Relaxed structures from a DFT study of the aqueous equilibrium [Ni(H2O)6]²⁺ + C6H15NO3 ⇌ [Ni(C6H15NO3)(H2O)2]²⁺ + 4 H2O; ligand, in any protonation state: triethanolamine

They can include metastable forms and fragments. Learned potentials proposed many of the starting structures.

A dissolved species (6 C, 21 H, 1 N, 1 Ni and 6 O atoms, charge +2, triplet), relaxed in B3LYP-D4 in a continuum of water:
35
pbc="F F F"
Ni 0.349 0.268 1.152
N -0.176 0.176 -0.934
C 1.108 -0.156 -1.605
C 2.257 0.705 -1.106
O 2.223 0.708 0.335
C -0.611 1.569 -1.264
C -1.349 2.216 -0.115
O -0.442 2.195 1.008
C -1.268 -0.747 -1.362
C -1.111 -2.237 -1.119
O -1.192 -2.568 0.279
H 1.333 -1.209 -1.396
H 1.019 -0.041 -2.699
H 2.192 1.74 -1.469
H 3.209 0.276 -1.453
H -1.243 1.567 -2.166
H 0.273 2.177 -1.488
H -1.603 3.256 -0.366
H -2.269 1.673 0.148
H -1.4 -0.626 -2.453
H -2.196 -0.406 -0.883
H -1.94 -2.728 -1.651
H -0.169 -2.629 -1.532
O -1.503 -0.388 1.89
O 0.979 0.705 3.107
O 1.068 -1.677 1.395
H 2.714 1.467 0.686
H -0.899 2.49 1.812
H -1.463 -3.493 0.38
H -1.473 -0.552 2.846
H -1.674 -1.262 1.472
H 1.407 1.571 3.209
H 1.619 0.062 3.453
H 1.866 -1.845 0.87
H 0.363 -2.258 1.018

A dissolved species (6 C, 19 H, 1 N, 1 Ni and 5 O atoms, charge +2, triplet), relaxed in B3LYP-D4 in a continuum of water:
32
pbc="F F F"
Ni -0.82 0.385 0.63
N 0.742 -0.09 -0.675
C 0.781 -1.568 -0.87
C 0.091 -2.326 0.26
O -1.151 -1.68 0.612
C 1.957 0.446 -0.017
C 2.024 0.029 1.443
O 0.735 0.292 2.044
C 0.409 0.627 -1.932
C -1.05 0.42 -2.305
O -1.855 0.757 -1.152
H 0.269 -1.804 -1.811
H 1.823 -1.911 -0.968
H -0.105 -3.363 -0.044
H 0.686 -2.343 1.18
H 1.912 1.541 -0.086
H 2.87 0.106 -0.535
H 2.797 0.616 1.96
H 2.266 -1.037 1.555
H 0.599 1.695 -1.765
H 1.051 0.293 -2.764
H -1.316 1.078 -3.145
H -1.257 -0.621 -2.593
O -0.491 2.46 0.665
O -2.448 0.623 1.892
H -0.27 2.811 1.543
H -2.597 -0.113 2.509
H -1.839 -1.907 -0.036
H 0.626 -0.228 2.855
H -2.432 1.424 2.441
H -2.754 0.408 -1.253
H -1.251 2.981 0.359

A dissolved species (6 C, 23 H, 1 N, 1 Ni and 7 O atoms, charge +2, triplet), relaxed in B3LYP-D4 in a continuum of water:
38
pbc="F F F"
Ni 0.549 -1.151 0.899
N 0.093 0.588 -0.355
C -0.407 1.684 0.525
C -0.468 3.095 -0.046
O -1.533 3.242 -0.987
C 1.452 0.917 -0.874
C 2.22 -0.309 -1.322
O 2.314 -1.191 -0.184
C -0.81 0.304 -1.51
C -2.285 0.089 -1.218
O -2.513 -1.095 -0.431
H -1.394 1.398 0.907
H 0.269 1.726 1.386
H -0.628 3.773 0.811
H 0.492 3.375 -0.51
H 2.009 1.41 -0.066
H 1.389 1.62 -1.72
H 3.23 -0.014 -1.642
H 1.724 -0.834 -2.151
H -0.758 1.148 -2.215
H -0.418 -0.574 -2.039
H -2.731 0.953 -0.708
H -2.785 -0.025 -2.192
O 1.139 -2.814 2.081
O -1.233 -1.018 1.962
O -0.306 -2.604 -0.349
O 1.527 0.025 2.347
H -1.934 -1.03 1.267
H 1.164 -3.644 1.578
H 1.053 0.055 3.194
H 0.144 -2.704 -1.203
H -1.549 4.162 -1.289
H -3.449 -1.342 -0.485
H 2.608 -2.074 -0.461
H -1.218 -2.293 -0.56
H 2.015 -2.734 2.492
H 2.413 -0.31 2.562
H -1.387 -1.806 2.507

A dissolved species (6 C, 21 H, 1 N, 1 Ni and 6 O atoms, charge +2, triplet), relaxed in B3LYP-D4 in a continuum of water:
35
pbc="F F F"
Ni 0.141 -1.003 -0.653
N -0.029 1.007 0.1
C -0.784 1.244 1.368
C -0.311 0.572 2.644
O -0.529 -0.85 2.617
C 1.385 1.454 0.216
C 2.193 1.109 -1.029
O 1.945 -0.256 -1.437
C -0.74 1.755 -0.985
C -1.767 0.893 -1.681
O -1.049 -0.25 -2.194
H -1.829 0.96 1.185
H -0.768 2.33 1.567
H 0.751 0.775 2.851
H -0.902 1.01 3.463
H 1.827 0.952 1.084
H 1.434 2.544 0.391
H 1.926 1.741 -1.884
H 3.263 1.243 -0.824
H -1.218 2.657 -0.574
H -0.009 2.087 -1.731
H -2.558 0.552 -0.996
H -2.225 1.446 -2.514
O 1.308 -1.768 0.909
O 0.452 -2.796 -1.701
O -1.599 -1.744 0.261
H -0.578 -1.188 3.525
H 2.655 -0.828 -1.103
H -1.67 -0.903 -2.555
H 0.771 -1.601 1.722
H 1.4 -2.732 0.843
H 0.567 -2.671 -2.658
H -0.258 -3.453 -1.615
H -1.489 -1.586 1.225
H -1.706 -2.703 0.163

A dissolved species with 12 outer waters (6 C, 43 H, 1 N, 1 Ni and 17 O atoms, charge +2, triplet), relaxed in B3LYP-D4 in a continuum of water:
68
pbc="F F F"
Ni 0.841 0.432 -0.475
N 2.38 -0.352 -1.668
C 2.21 -1.828 -1.762
C 1.387 -2.396 -0.607
O 0.255 -1.56 -0.339
C 3.625 0.056 -0.983
C 3.582 -0.275 0.503
O 2.32 0.158 1.055
C 2.211 0.307 -2.984
C 0.751 0.295 -3.41
O -0.043 0.82 -2.336
H 1.691 -2.052 -2.702
H 3.195 -2.323 -1.804
H 1.047 -3.411 -0.863
H 1.965 -2.46 0.32
H 3.731 1.14 -1.114
H 4.506 -0.431 -1.436
H 4.405 0.246 1.014
H 3.697 -1.353 0.682
H 2.555 1.344 -2.883
H 2.827 -0.182 -3.758
H 0.628 0.919 -4.309
H 0.409 -0.724 -3.651
O 1.489 2.425 -0.639
O -0.731 0.964 0.776
H 1.84 2.745 0.219
H -0.816 0.387 1.582
H -0.502 -1.807 -0.951
H 2.034 -0.482 1.771
H -0.661 1.881 1.143
H -1.005 0.621 -2.502
H 0.709 3.001 -0.83
O 1.45 -1.539 2.881
H 0.572 -1.12 3.084
H 1.944 -1.546 3.715
O -0.752 4.001 -0.853
H -1.485 3.453 -1.173
H -0.808 3.948 0.126
O -1.76 -2.314 -1.857
H -2.464 -2.395 -1.172
H -2.041 -1.529 -2.373
O -2.595 0.213 -2.735
H -3.006 0.44 -1.859
H -3.103 0.672 -3.419
O -3.614 -2.101 0.181
H -4.536 -2.38 0.079
H -3.616 -1.112 0.108
O 2.242 2.731 2.021
H 2.383 1.768 1.864
H 3.065 3.079 2.395
O -2.311 -2.76 2.528
H -1.501 -3.282 2.321
H -2.772 -2.603 1.672
O 0.176 -3.985 2.251
H 0.434 -4.288 1.368
H 0.724 -3.186 2.417
O -0.407 3.448 1.855
H 0.544 3.326 2.08
H -0.864 3.645 2.686
O -3.299 0.578 -0.179
H -3.899 1.279 0.17
H -2.399 0.778 0.172
O -1.013 -0.496 3.016
H -1.58 -1.312 2.884
H -1.386 -0.015 3.769
O -5.021 2.518 0.741
H -5.075 2.568 1.709
H -4.762 3.413 0.468

A dissolved species with 12 outer waters (6 C, 45 H, 1 N, 1 Ni and 18 O atoms, charge +2, triplet), relaxed in B3LYP-D4 in a continuum of water:
71
pbc="F F F"
Ni -0.269 0.354 -0.231
N -1.044 0.3 -2.247
C 0.138 -0.077 -3.057
C 1.364 0.762 -2.716
O 1.441 0.981 -1.295
C -1.445 1.719 -2.48
C -2.123 2.319 -1.265
O -1.193 2.238 -0.171
C -2.218 -0.565 -2.562
C -2.064 -2.072 -2.444
O -1.84 -2.491 -1.097
H 0.354 -1.132 -2.857
H -0.076 0.022 -4.137
H 1.337 1.741 -3.214
H 2.266 0.234 -3.058
H -2.109 1.789 -3.357
H -0.551 2.313 -2.697
H -2.374 3.372 -1.464
H -3.046 1.782 -1
H -2.514 -0.366 -3.608
H -3.049 -0.24 -1.922
H -3.008 -2.507 -2.812
H -1.255 -2.449 -3.091
O -2.039 -0.382 0.596
O 0.696 0.709 1.558
O 0.467 -1.622 -0.207
H 1.756 1.932 -1.153
H -1.676 2.332 0.706
H -1.994 -3.471 -1
H -2.147 -0.388 1.577
H -2.198 -1.284 0.249
H 1.014 1.596 1.847
H 0.523 0.183 2.371
H 1.269 -1.841 -0.748
H -0.297 -2.127 -0.597
O -1.312 -4.94 1.977
H -0.616 -4.242 2.051
H -2.013 -4.662 2.585
O -2.391 2.503 2.161
H -2.342 1.65 2.653
H -1.901 3.141 2.702
O 0.232 -0.889 3.742
H 0.444 -1.743 3.284
H 0.798 -0.84 4.526
O -2.268 -0.018 3.271
H -2.966 -0.406 3.819
H -1.407 -0.364 3.615
O 0.664 -3.013 2.13
H 1.541 -3.426 2.175
H 0.654 -2.502 1.279
O 3.582 -0.057 0.097
H 2.787 0.282 -0.38
H 3.226 -0.429 0.92
O 2.776 -2.234 -1.516
H 3.316 -1.601 -0.997
H 3.099 -3.112 -1.26
O 4.105 2.54 0.955
H 5.028 2.753 1.161
H 4.086 1.587 0.699
O 0.365 4.493 0.404
H 0.807 4.136 1.206
H -0.227 3.76 0.13
O -2.226 -5.077 -0.589
H -1.646 -5.684 -1.073
H -1.887 -5.08 0.344
O 1.795 3.089 2.334
H 2.703 2.951 1.972
H 1.901 3.226 3.287
O 2.397 3.389 -1.075
H 3.097 3.241 -0.401
H 1.703 3.914 -0.605

A dissolved species with 12 outer waters (6 C, 47 H, 1 N, 1 Ni and 19 O atoms, charge +2, triplet), relaxed in B3LYP-D4 in a continuum of water:
74
pbc="F F F"
Ni 0.227 0.303 0.053
N -0.412 2.039 -1.134
C -1.229 2.928 -0.26
C -1.469 4.362 -0.713
O -2.362 4.428 -1.827
C 0.91 2.66 -1.42
C 1.935 1.654 -1.904
O 2.049 0.601 -0.93
C -1.079 1.7 -2.427
C -2.515 1.212 -2.366
O -2.626 -0.032 -1.667
H -2.189 2.435 -0.064
H -0.706 2.996 0.7
H -1.905 4.894 0.151
H -0.517 4.861 -0.957
H 1.271 3.125 -0.493
H 0.813 3.453 -2.181
H 2.907 2.156 -2.018
H 1.658 1.214 -2.872
H -1.076 2.592 -3.073
H -0.468 0.94 -2.929
H -3.178 1.957 -1.902
H -2.845 1.077 -3.409
O 0.992 -1.231 1.241
O -1.679 -0.004 0.877
O -0.28 -1.214 -1.342
O 0.899 1.57 1.607
H -2.258 0.01 0.076
H 0.691 -2.114 0.924
H 0.231 1.572 2.337
H 0.409 -1.353 -2.022
H -2.493 5.36 -2.057
H -3.508 -0.442 -1.857
H 2.273 -0.26 -1.408
H -1.138 -0.966 -1.758
H 1.977 -1.31 1.359
H 1.71 1.201 1.992
H -1.786 -0.91 1.274
O 2.316 -1.651 -2.196
H 2.552 -2.364 -1.552
H 2.953 -1.712 -2.947
O -1.884 -2.416 2.11
H -1.353 -2.178 2.897
H -2.776 -2.679 2.44
O -0.154 -3.52 0.239
H -0.353 -2.886 -0.482
H -0.855 -3.343 0.907
O 3.594 -1.586 1.767
H 3.922 -0.691 1.51
H 3.435 -1.553 2.741
O 0.103 -1.183 3.811
H 0.425 -1.161 2.876
H -0.343 -0.32 3.915
O 2.818 -1.509 4.433
H 1.854 -1.324 4.349
H 3.174 -0.772 4.952
O -4.375 -3.171 3
H -4.814 -3.788 2.393
H -4.994 -2.428 3.081
O 2.812 -3.517 -0.221
H 3.142 -2.94 0.499
H 1.889 -3.713 0.025
O -5.032 -1.125 -2.238
H -5.675 -1.043 -1.516
H -4.977 -2.078 -2.409
O 4.169 0.921 0.798
H 3.992 1.643 1.42
H 3.384 0.894 0.203
O -1.222 1.3 3.268
H -1.743 2.041 3.612
H -1.69 0.977 2.468
O 4.082 -1.796 -4.301
H 4.739 -1.081 -4.284
H 3.651 -1.709 -5.166
